Computed properties of ZrSc3Ir6In4 (Pm)

ZrSc3Ir6In4 was derived from Sc2Ir3Sn2 (R3m; itself a constructed crystal) by replacing Sn by In, then replacing 25% of the Sc by Zr in an ordered pattern.

Method
r2SCAN: meta-GGA DFT, gave the structure
HSE06: hybrid DFT, at the r2SCAN geometry
PBEsol: plane-wave DFT, relaxed for itself
MACE-MPA-0: machine-learned potential, relaxed for itself

Computing times, on virtual CPUs of a shared Intel Xeon server
Method | k-points | One run
r2SCAN | 7×5×5 | 2.8 min on 6 CPUs
PBEsol | 7×5×5 | 3 min on 2 CPUs
HSE06 | 7×5×5 | 10 min on 12 CPUs
MACE-MPA-0 | n/a | under 1 s on 1 CPU
One run is the wall time to compute the 14-atom cell from scratch, at fixed geometry with those k-points, plus any analysis of its bands, orbitals and charges, which differs between methods.

HSE06 tends to make a metal's bands too wide and its moments too large, so a GGA is often nearer to measurement. The density of states is a broadened average over interpolated bands, and can be 20% or more from the value at the Fermi level itself.

Structure
The crystal is monoclinic (Pm). Its primitive cell in extended XYZ format, in Å:
14
Lattice="-4.548 0 0 0 -2.6272 7.2674 0 7.8727 -0.0032" pbc="T T T"
Zr 0 5.245 7.259
Sc -2.274 1.308 7.253
Sc -2.274 -1.319 3.875
Sc 0 2.628 3.861
In 0 5.234 1.769
In -2.274 1.325 1.78
In 0 0.026 5.603
In -2.274 3.91 5.581
Ir 0 5.253 4.571
Ir -2.274 1.305 4.541
Ir -2.274 6.582 1.055
Ir 0 2.597 1.067
Ir 0 -0.02 2.802
Ir -2.274 3.957 2.773

Properties
Method | Formation energy (eV/atom) | Volume per atom (Å³) | Density of states within 0.4 eV of E_F (states/eV per atom)
r2SCAN | −0.711 | 18.58 | 0.56
HSE06 | n/a | n/a | 0.48
PBEsol | −0.582 | 18.24 | 0.58
MACE-MPA-0 | −0.614 | 18.85 | n/a

It has no band gap in r2SCAN, and the states at the Fermi level are mainly In p, Ir d and Sc d. It has none in HSE06 either.

Stability
Its r2SCAN energy of mixing from Sc2Ir3In2 and Zr2Ir3In2 in the R3m structure is +3 meV/atom.